Relaxed point defects in Lu6Ge4O17 (P2/c)

Each is one defect in a periodic cell, named by the atoms that it adds and removes. Nearby atoms may have rearranged, and its site needn't be the most stable one. Unless it was free, the lattice is the bulk crystal's, which may come from another functional.

Ge in place of one O atom (Ge17Lu24O67, charge +6), loosely relaxed in r2SCAN:
108
Lattice="7.0098 0 9.7957 3.8803 6.8668 -9.787 -3.8803 6.8668 9.787" pbc="T T T"
Lu 3.072 8.208 -5.681
O 2.912 5.886 -4.79
O 4.273 7.807 -3.82
Ge 3.809 6.403 -2.902
O 5.038 5.145 -2.718
O 1.014 3.327 -2.372
O 1.036 10.083 -2.438
O 2.215 6.141 -2.025
O 4.133 7.479 -1.162
Ge 1.797 2.346 -1.057
O 8.575 7.684 -1.057
Lu 0.479 5.007 -0.857
Ge 0.583 9.636 -0.812
O 0.832 0.982 -0.608
O 0.779 7.877 -0.596
Lu 6.104 5.061 -0.397
Ge 2.522 7.272 -0.431
O 1.582 10.651 0.138
O 1.558 3.529 0.212
Lu 5.094 8.766 0.552
O 2.122 5.98 0.788
O 6.208 6.915 0.93
O 4.854 4.024 1.02
O 7.58 4.373 1.147
O 2.913 8.336 1.098
O 4.732 10.854 1.156
O 3.195 1.819 1.705
Lu 2.919 3.947 1.849
Lu 2.735 10.928 1.958
Ge 2.194 0.469 2.296
Ge 1.946 7.081 2.283
O 0.493 0.928 2.418
O 8.595 7.769 2.423
O 0.403 7.899 2.389
O -0.977 3.519 2.522
Ge 6.884 7.37 2.523
O -1.03 10.709 2.609
Lu 6.125 4.092 2.913
O 5.801 8.769 2.873
Lu 6.05 11.029 3.04
O 1.416 5.153 3.228
O 3.083 7.073 3.595
O 4.083 3.959 3.727
O 6.556 6.135 3.73
O 1.428 11.597 3.682
Ge -0.201 4.566 3.771
O 4.038 10.765 3.8
O 2.916 0.133 3.87
Ge -0.26 11.376 4.068
Lu -0.854 8.111 4.235
O -1.168 5.914 4.29
Lu 4.194 1.743 4.659
O 7.46 3.882 4.737
Lu 4.163 8.652 4.655
O 7.46 10.697 4.716
O -0.057 3.228 4.892
Lu 2.907 5.202 5.036
O -0.409 10.036 5.178
Lu 2.967 12.043 5.225
O 8.226 7.998 5.346
Lu 7.712 5.887 5.546
Ge 7.313 2.589 5.918
O 0.568 7.692 5.907
Ge 7.317 9.395 5.864
O 2.984 2.969 5.998
O 4.002 6.807 6.009
O 2.963 9.847 6.035
O 4.257 13.618 6.038
O 5.64 9.059 6.233
O 5.624 2.325 6.271
O 1.261 5.026 6.513
Lu 1.059 2.865 6.761
Lu 0.959 9.659 6.831
Ge 0.284 6.395 7.068
O 6.39 5.784 7.231
O -1.399 5.884 7.225
O 6.685 12.69 7.404
Ge 4.743 6.377 7.543
Ge 5.013 13.234 7.592
Lu 4.181 9.67 7.846
Lu 4.204 2.814 7.888
O 4.055 11.814 8.114
O 3.895 4.99 8.222
O -0.403 9.006 8.408
O 2.1 2.938 8.695
O 0.958 6.732 8.672
O 4.706 7.694 8.713
O 2.23 9.744 8.695
Lu -2.596 5.792 9.013
O 5.746 3.199 9.543
Lu 2.13 5.126 9.548
O 5.903 9.899 9.644
Lu 1.038 8.535 10.051
O 6.329 12.662 10.223
Lu 6.055 1.105 10.466
O 6.117 5.703 10.482
Lu 5.766 7.766 10.633
Ge 5.437 11.31 10.828
Ge 5.237 4.228 10.897
O -1.426 6.03 10.924
O 2.369 6.958 10.88
O 3.526 4.311 11.113
O 4.615 7.983 12.355
Ge 2.941 7.429 12.488
O 1.952 8.814 12.938
O 2.666 6.142 13.642
O 4.327 8.015 15.272
Lu 4.026 5.825 15.392

Ge in place of one O atom (Ge17Lu24O67, charge -2), loosely relaxed in r2SCAN:
108
Lattice="7.0098 0 9.7957 3.8803 6.8668 -9.787 -3.8803 6.8668 9.787" pbc="T T T"
O 4.265 7.263 -7.312
Lu 3.023 8.079 -5.65
O 2.742 5.831 -5.366
O 4.369 7.657 -3.863
O 5.013 4.96 -3.219
Ge 4.061 6.371 -2.702
O 2.358 5.956 -2.511
O 0.986 10.182 -2.435
O 3.355 9.086 -1.314
Ge 1.702 2.487 -1.064
O 4.787 6.731 -1.125
O 8.393 7.603 -1.062
Ge 1.662 9.386 -0.985
Lu 1.093 5.785 -0.742
Lu 1.078 12.663 -0.691
O 0.782 1.116 -0.453
O 0.762 7.961 -0.525
Lu 5.983 5.086 -0.245
O 1.899 3.906 -0.075
O 1.495 10.694 0.171
Lu 4.817 8.601 0.272
O 4.769 3.943 1.146
O 2.3 6.102 1.14
O 5.985 6.94 1.123
O 4.872 10.837 1.072
O 7.472 4.628 1.344
O 3.041 8.8 1.618
O 3.036 1.891 1.804
Lu 2.881 10.969 1.9
Lu 2.676 4.122 2.058
Ge 2.116 0.423 2.248
Ge -0.059 3.181 2.166
Ge 2.119 7.423 2.285
O 0.41 7.864 2.43
O 8.471 7.723 2.457
Ge 6.774 7.339 2.656
Lu 6.166 10.97 2.923
Lu 6.035 4.089 2.987
O 5.865 8.788 3.147
O 1.46 11.432 3.551
O 2.966 7.118 3.793
O 4.148 10.837 3.78
O 4.08 3.962 3.862
O 1.488 4.949 3.946
O 6.48 6.088 3.855
Ge -0.26 11.285 3.878
Ge -0.238 4.414 4.037
Lu -0.849 7.969 4.195
O -1.156 5.857 4.548
Lu 4.086 1.722 4.601
O 7.414 3.8 4.717
Lu 4.191 8.657 4.655
O 7.424 10.674 4.729
O -0.423 9.954 5.033
Lu 2.898 11.968 5.151
O -0.55 3.168 5.32
Lu 2.983 5.131 5.371
O 8.15 7.949 5.371
Lu 7.879 5.766 5.58
Ge 7.253 2.486 5.867
Ge 7.314 9.387 5.918
O 2.859 2.855 5.97
O 4.209 6.855 6.022
O 0.508 7.623 5.973
O 2.911 9.788 6
O 4.135 13.573 6.009
O 5.556 2.2 6.195
O 5.611 9.179 6.29
Lu 0.884 2.778 6.845
O 1.206 4.959 6.847
Lu 0.895 9.639 6.79
Ge 0.192 6.382 7.192
O 7.967 3.253 7.304
O 6.607 5.927 7.311
O -1.514 5.947 7.369
O 6.565 12.788 7.389
Ge 4.922 6.366 7.576
Ge 4.854 13.184 7.578
Lu 4.131 2.719 7.825
O 3.871 4.949 7.856
Lu 4.12 9.622 7.89
O 3.881 11.798 8.113
O -0.521 8.915 8.349
O 2.171 2.877 8.715
O 0.954 6.774 8.739
O 4.526 7.637 8.731
O 2.096 9.777 8.7
O 5.437 3.091 9.427
Lu 2.212 5.111 9.451
O 5.439 9.915 9.65
O 6.084 5.863 9.966
Lu 0.861 8.607 10.08
O 6.147 12.658 10.185
Lu 5.853 1.116 10.484
Lu 5.908 7.955 10.503
Ge 5.437 4.351 10.734
O -1.359 6.095 10.791
Ge 5.298 11.253 10.783
O 2.192 7.025 10.899
O 3.681 4.635 11.046
O 6.026 10.526 12.233
O 4.648 7.846 12.275
Ge 2.95 7.39 12.448
O 1.982 8.773 13.013
O 2.697 6.089 13.607
O -0.944 6.906 13.562
O 4.268 7.928 15.179
Lu 3.988 5.752 15.432

Ge in place of one O atom (Ge17Lu24O67, charge -4), loosely relaxed in r2SCAN:
108
Lattice="7.0098 0 9.7957 3.8803 6.8668 -9.787 -3.8803 6.8668 9.787" pbc="T T T"
O 4.359 7.622 -7.23
Lu 3.094 7.979 -5.513
O 2.821 5.792 -5.241
O 4.581 7.65 -3.862
O 5.019 4.963 -3.195
O 1.154 4.147 -2.713
Ge 4.138 6.424 -2.672
O 2.41 6.389 -2.469
O 0.95 10.035 -2.373
Ge 1.45 2.33 -1.268
O 3.43 9.106 -1.285
O 4.93 6.765 -1.122
O 8.471 7.649 -0.99
Ge 1.71 9.276 -0.959
Lu 1.067 5.589 -0.919
Lu 1.091 12.59 -0.637
O 0.831 7.862 -0.449
O 0.904 0.942 -0.162
Lu 6.019 5.082 -0.216
O 1.499 3.652 0.022
O 1.544 10.601 0.198
Lu 4.897 8.588 0.302
O 2.333 6.007 1.011
O 4.741 3.951 1.092
O 4.892 10.804 1.079
O 6.003 6.895 1.167
O 7.46 4.511 1.361
O 3.094 8.706 1.652
O 3.083 1.86 1.781
Lu 2.693 4.01 1.865
Lu 2.915 10.889 1.931
Ge 2.093 7.315 2.163
Ge 2.177 0.423 2.274
O 0.406 7.801 2.394
O 8.546 7.221 2.453
O -0.97 10.514 2.475
Ge 6.815 7.267 2.708
Lu 6.279 10.968 2.888
Lu 6.062 4.053 3.048
O 5.892 8.741 3.148
O 1.329 4.596 3.583
O 1.48 11.486 3.559
O 2.855 6.978 3.727
O 4.031 3.927 3.781
O 4.165 10.793 3.782
O 6.37 6.062 3.92
Ge -0.23 11.266 3.906
Ge -0.424 4.342 3.965
Lu -0.901 7.99 4.159
Lu 4.138 8.595 4.609
Lu 4.207 1.739 4.671
O 7.404 3.739 4.724
O -1.06 5.877 4.694
O -0.354 9.915 5.014
O 7.067 10.82 5.018
Lu 2.821 5.097 5.138
Lu 2.946 11.969 5.163
O -0.395 3.106 5.297
O 8.101 8.004 5.269
Lu 7.867 5.726 5.604
O 0.502 7.65 5.938
O 2.928 2.896 5.982
O 3.972 6.792 5.971
Ge 7.214 9.352 5.958
O 2.915 9.784 5.994
O 4.205 13.583 6.057
Ge 7.454 2.645 6.215
O 5.66 2.322 6.268
O 5.529 8.961 6.31
O 1.197 4.968 6.749
Lu 0.864 9.64 6.814
Lu 0.971 2.76 6.866
Ge 0.132 6.365 7.085
O 6.517 6.184 7.266
O -1.55 5.907 7.374
Ge 4.806 6.421 7.487
O 6.604 12.818 7.462
Ge 4.898 13.223 7.651
Lu 4.224 2.783 7.847
O 3.891 4.96 7.921
Lu 4.122 9.637 7.899
O 3.925 11.819 8.149
O -0.598 9.111 8.36
O 0.849 6.806 8.647
O 2.227 2.881 8.726
O 4.469 7.635 8.731
O 2.114 9.788 8.688
O 5.64 3.117 9.393
Lu 2.115 5.145 9.364
O 5.471 9.907 9.66
Lu 0.79 8.637 10
O 6.237 5.797 10.077
O 6.185 12.633 10.275
Lu 5.932 7.896 10.442
Lu 5.971 1.151 10.595
Ge 5.333 4.379 10.66
O 3.609 4.947 10.797
O 2.076 7.071 10.834
Ge 5.3 11.229 10.818
O -1.369 6.002 10.902
O 4.636 7.837 12.193
Ge 2.924 7.404 12.341
Ge 5.115 3.123 12.524
O 1.949 8.757 12.951
O 2.749 6.11 13.523
O -0.876 6.933 13.598
O 4.295 8.039 15.174
Lu 3.942 5.897 15.44

Ge in place of one O atom (Ge17Lu24O67, charge +3, atomic moments summing to 0.8 μB), loosely relaxed in r2SCAN:
108
Lattice="7.0098 0 9.7957 3.8803 6.8668 -9.787 -3.8803 6.8668 9.787" pbc="T T T"
Lu 3.016 8.058 -5.558
O 2.731 5.882 -5.48
O 4.308 7.666 -3.8
O 5.051 4.987 -3.18
Ge 4.082 6.363 -2.629
O 2.395 5.863 -2.475
O 3.34 9.079 -1.321
O 4.826 6.751 -1.074
O 8.334 7.538 -1.128
Ge 1.635 9.32 -0.989
Ge 1.611 2.405 -0.937
Lu 1.111 5.727 -0.755
Lu 1.061 12.553 -0.722
O 0.699 0.999 -0.47
O 0.795 7.863 -0.488
Lu 6.191 5.188 -0.298
O 1.495 10.613 0.195
Lu 4.809 8.612 0.298
O 1.35 3.65 0.384
Lu 9.605 7.817 0.622
O 2.417 6.072 1.013
O 5.052 3.966 1.069
O 6.188 7.066 1.075
O 4.784 10.822 1.132
O 7.604 4.718 1.357
O 3.175 1.956 1.676
Lu 3.137 4.162 1.834
O 3.099 8.747 1.781
Ge 0.12 3.368 1.903
Lu 2.786 10.949 1.944
Ge 2.132 0.62 2.197
Ge 2.105 7.344 2.206
O 0.464 1.419 2.31
O 0.42 7.781 2.443
O 8.547 7.959 2.505
O -0.97 10.39 2.519
Ge 6.854 7.425 2.674
Lu 6.25 4.086 2.997
Lu 6.079 10.95 3.017
O 1.286 4.152 3.096
O 5.832 8.771 3.204
O 1.414 11.511 3.579
O 4.171 4.002 3.741
O 2.853 6.845 3.742
O 2.707 0.241 3.813
O 6.6 6.116 3.824
O 4.073 10.805 3.812
Ge -0.283 11.275 3.925
Lu -0.934 8.091 4.166
O -1.25 5.865 4.315
Ge 0.138 4.809 4.543
Lu 4.124 1.764 4.576
Lu 4.071 8.581 4.589
O 7.459 3.81 4.818
O 7.312 10.664 4.814
O -0.421 3.191 5.026
Lu 2.948 5.092 5.096
O -0.48 10.016 5.128
Lu 2.868 11.985 5.166
O 8.209 7.97 5.435
Lu 7.903 5.791 5.608
Ge 7.222 9.331 5.94
O 4.155 13.633 5.9
Ge 7.27 2.522 5.995
O 2.879 2.97 5.965
O 0.384 7.687 5.973
O 2.877 9.723 5.974
O 4.04 6.579 6.115
O 5.55 2.261 6.234
O 5.541 8.896 6.226
O 1.065 4.99 6.555
Lu 0.849 2.751 6.841
Lu 0.89 9.681 6.835
Ge 0.131 6.429 7.162
O -1.526 5.867 7.32
O 6.6 5.896 7.365
O 7.875 10.111 7.409
O 6.578 12.781 7.384
Ge 4.876 13.186 7.443
O 7.906 3.294 7.496
Ge 4.929 6.368 7.608
Lu 4.083 2.664 7.815
Lu 4.168 9.612 7.852
O 3.923 11.781 7.943
O 4.144 4.932 8.485
O -0.55 9.177 8.552
O 2.113 2.955 8.674
O 0.913 6.754 8.697
O 2.185 9.766 8.663
O 4.607 7.627 8.773
O 5.484 2.943 9.512
Lu 2.049 5.111 9.598
O 5.498 9.913 9.643
Ge 5.029 4.517 10.137
Lu 1.031 8.615 10.054
O 6.246 5.754 10.261
O 6.283 12.618 10.388
Lu 5.943 7.966 10.539
Ge 5.396 11.177 10.848
O -1.574 6.127 10.893
O 2.203 6.949 10.9
O 3.611 4.533 11.133
O 4.612 7.884 12.254
Ge 2.939 7.373 12.453
O 1.974 8.779 12.952
O 2.656 6.098 13.624
O 4.266 7.963 15.267
Lu 3.959 5.766 15.394

Ge in place of one O atom (Ge17Lu24O67, charge +1, atomic moments summing to 0.7 μB), loosely relaxed in r2SCAN:
108
Lattice="7.0098 0 9.7957 3.8803 6.8668 -9.787 -3.8803 6.8668 9.787" pbc="T T T"
Lu 3.006 8.048 -5.606
O 2.699 5.867 -5.379
O 4.271 7.681 -3.754
O 5.046 4.992 -3.099
Ge 4.014 6.359 -2.621
O 2.331 5.865 -2.453
O 1.02 10.068 -2.383
Ge 1.979 8.951 -1.218
O 8.538 7.618 -1.061
Ge 1.651 2.439 -1.002
O 4.713 6.769 -1.039
Lu 1.038 12.54 -0.768
Lu 1.021 5.682 -0.7
Ge 3.678 11.042 -0.742
O 0.801 0.981 -0.521
O 0.733 7.865 -0.48
Lu 6.05 5.103 -0.298
O 1.937 10.566 -0.051
O 1.447 3.714 0.192
Lu 4.907 8.471 0.367
O 4.679 10.884 0.953
O 4.824 3.964 1.087
O 2.375 6.045 1.068
O 6.171 6.921 1.092
O 7.496 4.59 1.34
O 3.091 1.835 1.676
O 3.108 8.728 1.698
Lu 2.809 4.031 1.899
Lu 2.695 10.864 2.076
Ge 2.113 7.341 2.227
Ge 2.105 0.472 2.255
O 0.428 0.995 2.441
O 0.448 7.89 2.425
O 8.534 7.846 2.48
O -0.936 10.488 2.461
Ge 6.852 7.384 2.662
Lu 6.076 4.119 2.986
O 5.801 8.791 3.003
Lu 6.1 10.982 3.014
O 1.415 4.656 3.519
O 1.386 11.489 3.678
O 2.845 0.117 3.824
O 4.074 3.936 3.768
O 6.505 6.136 3.847
O 2.884 6.994 3.78
O 4.084 10.833 3.775
Ge -0.273 4.413 3.914
Ge -0.336 11.28 3.946
Lu -0.874 8.039 4.153
O -1.17 5.849 4.357
Lu 4.129 1.736 4.63
Lu 4.142 8.594 4.633
O 7.402 3.833 4.752
O 7.371 10.678 4.758
O -0.417 3.118 5.094
Lu 2.898 5.149 5.109
O -0.511 9.99 5.117
Lu 2.889 11.996 5.226
O 8.126 7.957 5.369
Lu 7.842 5.788 5.632
Ge 7.266 2.512 5.905
O 0.454 7.686 5.886
O 2.924 2.923 5.997
O 4.147 6.743 5.988
Ge 7.289 9.385 5.961
O 2.914 9.769 5.981
O 4.158 13.613 5.997
O 5.568 2.229 6.243
O 5.579 9.088 6.241
O 1.166 5.017 6.476
Lu 0.984 2.807 6.794
Lu 0.9 9.643 6.809
Ge 0.232 6.41 7.079
O -1.49 5.998 7.289
O 6.582 12.7 7.345
O 7.94 3.251 7.379
O 6.556 5.87 7.38
Ge 4.876 6.353 7.546
Ge 4.902 13.208 7.547
Lu 4.18 2.755 7.904
Lu 4.171 9.637 7.885
O 3.912 4.952 8.087
O 3.916 11.822 8.06
O -0.521 9.113 8.448
O 1.143 6.944 8.516
O 2.165 2.747 8.707
O 4.552 7.605 8.746
O 2.168 9.818 8.681
Lu 2.313 5.352 9.518
O 5.505 9.938 9.637
O 5.462 3.049 9.684
Lu 0.952 8.666 10.04
O 6.179 5.775 10.35
O 6.234 12.63 10.302
Lu 5.957 1.083 10.519
Lu 5.942 7.974 10.497
Ge 5.317 11.225 10.814
Ge 5.314 4.343 10.859
O -1.612 5.972 10.934
O 2.201 7.046 10.907
O 3.591 4.611 11.145
O 5.975 3.577 12.321
O 4.634 7.884 12.253
Ge 2.952 7.43 12.471
O 1.974 8.805 12.999
O 2.664 6.116 13.606
O 4.252 7.954 15.154
Lu 3.998 5.791 15.383

Ge in place of one O atom (Ge17Lu24O67, charge +5, atomic moments summing to 0.7 μB), loosely relaxed in r2SCAN:
108
Lattice="7.0098 0 9.7957 3.8803 6.8668 -9.787 -3.8803 6.8668 9.787" pbc="T T T"
Lu 3.099 8.14 -5.643
O 2.915 5.907 -4.974
O 4.243 7.806 -3.69
O 5.105 5.061 -2.923
Ge 3.959 6.376 -2.753
O 0.977 3.386 -2.354
O 1.022 10.048 -2.422
O 2.261 6.166 -2.133
O 8.544 7.652 -1.071
Ge 1.742 2.41 -1.022
O 4.447 6.918 -0.982
Lu 0.614 5.223 -0.858
Ge 0.564 9.574 -0.805
O 0.822 1.006 -0.592
Ge 2.655 7.443 -0.538
O 0.67 7.821 -0.531
Lu 6.075 5.115 -0.374
O 1.484 3.619 0.228
O 1.51 10.644 0.151
Lu 5.165 8.746 0.601
O 2.229 6.133 0.746
O 4.853 4.034 1.033
O 6.289 6.918 1.01
O 4.788 10.861 1.149
O 7.564 4.369 1.16
O 3.007 8.513 1.228
O 3.148 1.86 1.676
Lu 2.895 4.006 1.847
Lu 2.769 10.9 1.912
Ge 2.017 7.244 2.206
Ge 2.188 0.474 2.261
O 0.488 0.922 2.408
O 0.406 7.901 2.375
O -0.999 3.52 2.53
O 8.633 7.768 2.472
Ge 6.932 7.37 2.604
O -1.014 10.638 2.558
Lu 6.12 4.109 2.928
O 5.854 8.784 2.902
Lu 6.068 11.044 3.045
O 1.412 5.037 3.271
O 3.041 7.06 3.598
O 1.447 11.559 3.602
O 4.082 3.964 3.726
O 2.905 0.141 3.841
Ge -0.215 4.53 3.795
O 6.555 6.137 3.792
O 4.051 10.742 3.779
Ge -0.248 11.366 3.995
Lu -0.861 8.11 4.215
O -1.168 5.903 4.301
Lu 4.175 8.634 4.641
Lu 4.185 1.74 4.656
O 7.457 3.878 4.746
O 7.434 10.716 4.747
O -0.136 3.203 4.942
Lu 2.887 5.197 5.023
O -0.397 10.039 5.131
Lu 2.943 12.015 5.177
O 8.199 8 5.306
Lu 7.798 5.873 5.568
Ge 7.31 2.601 5.941
O 0.523 7.684 5.909
Ge 7.308 9.389 5.871
O 2.969 2.962 5.981
O 4.005 6.791 5.995
O 2.961 9.805 6.01
O 4.222 13.594 6.023
O 5.628 9.054 6.24
O 5.617 2.307 6.27
O 1.258 5.042 6.529
Lu 1.057 2.896 6.755
Lu 0.949 9.644 6.808
Ge 0.254 6.395 7.077
O 6.416 5.825 7.237
O -1.42 5.858 7.243
O 6.663 12.694 7.392
Ge 4.749 6.363 7.528
Ge 4.982 13.211 7.575
Lu 4.154 9.661 7.845
Lu 4.195 2.789 7.888
O 4.036 11.801 8.127
O 3.892 4.97 8.193
O -0.45 9.096 8.421
O 2.08 2.908 8.697
O 0.936 6.76 8.671
O 4.64 7.667 8.714
O 2.198 9.766 8.677
Lu -2.64 5.788 9.022
Lu 2.141 5.158 9.547
O 5.611 3.098 9.598
O 5.863 9.88 9.614
Lu 1.007 8.582 10.041
O 6.298 12.643 10.218
O 6.136 5.688 10.44
Lu 6.02 1.079 10.476
Lu 5.741 7.746 10.614
Ge 5.419 11.273 10.805
Ge 5.251 4.228 10.892
O -1.415 6.034 10.89
O 2.331 6.998 10.875
O 3.548 4.443 11.14
O 4.603 7.959 12.359
Ge 2.92 7.438 12.483
O 1.94 8.827 12.939
O 2.639 6.163 13.653
O 4.336 8.03 15.3
Lu 4.022 5.838 15.393

Ge in place of one O atom (Ge17Lu24O67, charge -1, atomic moments summing to 0.6 μB), loosely relaxed in r2SCAN:
108
Lattice="7.0098 0 9.7957 3.8803 6.8668 -9.787 -3.8803 6.8668 9.787" pbc="T T T"
O 4.253 7.4 -7.318
Lu 3.04 8.022 -5.583
O 2.731 5.824 -5.374
O 4.366 7.642 -3.825
O 5.023 4.958 -3.2
Ge 4.066 6.354 -2.664
O 2.366 5.919 -2.499
O 0.985 10.177 -2.44
O 3.351 9.075 -1.314
O 4.783 6.721 -1.089
O 8.392 7.59 -1.09
Ge 1.681 2.485 -1.042
Ge 1.657 9.376 -0.991
Lu 1.093 5.787 -0.742
Lu 1.077 12.646 -0.701
O 0.763 1.102 -0.459
O 0.76 7.952 -0.522
Lu 6.033 5.104 -0.251
O 1.761 3.875 0.016
O 1.489 10.682 0.169
Lu 4.818 8.606 0.282
O 4.801 3.972 1.141
O 2.32 6.097 1.13
O 6.081 6.99 1.104
O 4.853 10.839 1.074
O 7.499 4.63 1.342
O 3.046 8.791 1.645
O 3.037 1.908 1.795
Lu 2.86 10.965 1.9
Lu 2.793 4.135 2.039
Ge -0.011 3.208 2.115
Ge 2.112 0.442 2.247
Ge 2.115 7.409 2.284
O 0.406 7.841 2.43
O 8.511 7.892 2.475
Ge 6.824 7.398 2.656
Lu 6.128 10.98 2.94
Lu 6.088 4.1 2.992
O 5.856 8.797 3.162
O 1.44 11.468 3.546
O 6.564 6.108 3.821
O 2.943 7.084 3.801
O 4.121 10.837 3.78
O 4.119 3.989 3.859
O 1.491 4.878 3.855
Ge -0.27 11.271 3.886
Ge -0.248 4.406 4.045
Lu -0.854 7.979 4.196
Lu 4.099 1.729 4.59
O -1.135 5.854 4.561
Lu 4.171 8.65 4.648
O 7.421 3.797 4.733
O 7.435 10.669 4.719
O -0.424 9.956 5.049
Lu 2.885 11.972 5.152
O -0.545 3.131 5.282
Lu 2.963 5.141 5.335
O 8.157 7.94 5.396
Lu 7.873 5.757 5.601
Ge 7.255 2.482 5.884
O 2.849 2.859 5.948
Ge 7.309 9.385 5.912
O 4.214 6.836 6.002
O 0.498 7.637 5.974
O 2.905 9.782 6.001
O 4.14 13.574 5.983
O 5.556 2.197 6.195
O 5.607 9.168 6.273
Lu 0.881 2.783 6.849
O 1.181 4.964 6.781
Lu 0.898 9.641 6.808
Ge 0.183 6.383 7.175
O 7.952 3.255 7.328
O 6.598 5.915 7.328
O -1.519 5.948 7.363
O 6.568 12.777 7.385
Ge 4.859 13.175 7.545
Ge 4.91 6.356 7.561
Lu 4.107 2.718 7.804
O 3.858 4.946 7.866
Lu 4.131 9.613 7.884
O 3.895 11.789 8.091
O -0.525 8.976 8.392
O 2.152 2.884 8.704
O 0.942 6.774 8.725
O 4.536 7.621 8.729
O 2.115 9.776 8.712
O 5.377 3.066 9.446
Lu 2.194 5.113 9.458
O 5.456 9.905 9.642
O 6.106 5.837 10.014
Lu 0.884 8.606 10.082
O 6.162 12.652 10.213
Lu 5.83 1.085 10.433
Lu 5.906 7.945 10.505
Ge 5.378 4.349 10.715
O -1.398 6.1 10.803
Ge 5.319 11.231 10.784
O 2.187 7.007 10.898
O 3.65 4.635 11.064
O 6.027 10.5 12.242
O 4.646 7.833 12.275
Ge 2.946 7.386 12.445
O 1.983 8.782 12.984
O 2.687 6.096 13.615
O -0.968 6.929 13.565
O 4.271 7.929 15.188
Lu 3.984 5.753 15.429

Ge in place of one O atom (Ge17Lu24O67, charge -3, atomic moments summing to 0.6 μB), loosely relaxed in r2SCAN:
108
Lattice="7.0098 0 9.7957 3.8803 6.8668 -9.787 -3.8803 6.8668 9.787" pbc="T T T"
Lu 3.104 7.948 -5.462
O 2.8 5.786 -5.277
O 4.584 7.633 -3.84
O 5.005 4.954 -3.171
O 1.127 4.15 -2.7
Ge 4.132 6.417 -2.641
O 2.402 6.389 -2.477
O 0.961 10.041 -2.39
Ge 1.468 2.328 -1.272
O 3.431 9.099 -1.287
O 4.92 6.763 -1.096
O 8.478 7.636 -1.024
Ge 1.71 9.269 -0.973
Lu 1.068 5.59 -0.921
Lu 1.094 12.578 -0.656
O 0.828 7.86 -0.457
O 0.894 0.932 -0.191
Lu 6.035 5.087 -0.216
O 1.491 3.646 0.024
O 1.536 10.594 0.184
Lu 4.889 8.595 0.309
O 2.336 6.009 1.004
O 4.767 3.957 1.094
O 4.852 10.827 1.079
O 6.047 6.926 1.155
O 7.482 4.548 1.37
O 3.095 8.71 1.676
O 3.1 1.862 1.76
Lu 2.724 4.012 1.846
Lu 2.862 10.896 1.928
Ge 2.097 7.309 2.165
Ge 2.132 0.477 2.27
O 0.409 7.79 2.395
O 0.447 0.957 2.539
O 8.569 7.369 2.467
O -0.968 10.48 2.468
Ge 6.827 7.293 2.707
Lu 6.156 10.983 2.913
Lu 6.08 4.052 3.046
O 5.888 8.759 3.151
O 1.354 4.58 3.57
O 1.449 11.491 3.565
O 2.858 6.961 3.729
O 4.048 3.925 3.78
O 4.128 10.815 3.786
O 6.406 6.07 3.9
Ge -0.254 11.24 3.909
Ge -0.373 4.337 3.99
Lu -0.896 7.981 4.163
Lu 4.118 8.591 4.611
Lu 4.209 1.741 4.658
O 7.414 3.73 4.724
O -1.079 5.854 4.65
O 7.175 10.794 4.942
O -0.372 9.906 5.033
Lu 2.841 5.097 5.131
Lu 2.901 11.986 5.166
O -0.362 3.08 5.288
O 8.108 7.996 5.267
Lu 7.86 5.718 5.611
O 0.496 7.634 5.946
Ge 7.228 9.352 5.944
O 2.942 2.897 5.988
O 3.981 6.791 5.981
O 2.9 9.782 5.984
O 4.206 13.573 6.023
Ge 7.46 2.634 6.216
O 5.666 2.31 6.264
O 5.531 9.017 6.275
O 1.205 4.963 6.729
Lu 0.86 9.631 6.827
Lu 0.989 2.757 6.883
Ge 0.148 6.355 7.105
O 6.523 6.213 7.265
O -1.54 5.901 7.361
Ge 4.813 6.425 7.502
O 6.595 12.781 7.451
Ge 4.893 13.21 7.613
Lu 4.227 2.783 7.836
Lu 4.123 9.641 7.886
O 3.918 4.962 7.972
O 3.916 11.82 8.134
O -0.581 9.099 8.387
O 2.237 2.885 8.743
O 0.854 6.779 8.672
O 4.471 7.647 8.734
O 2.126 9.782 8.693
O 5.646 3.082 9.408
Lu 2.138 5.143 9.398
O 5.476 9.911 9.647
Lu 0.827 8.624 10.014
O 6.213 5.794 10.057
O 6.2 12.632 10.298
Lu 5.938 7.907 10.443
Lu 5.963 1.113 10.53
Ge 5.359 4.36 10.643
O 2.116 7.031 10.834
Ge 5.313 11.218 10.815
O 3.612 4.848 10.883
O -1.456 6.014 10.938
O 4.645 7.811 12.198
Ge 2.933 7.393 12.354
Ge 5.044 3.162 12.573
O 1.944 8.754 12.916
O 2.719 6.109 13.541
O -0.961 6.977 13.612
O 4.292 8.028 15.161
Lu 3.943 5.898 15.441
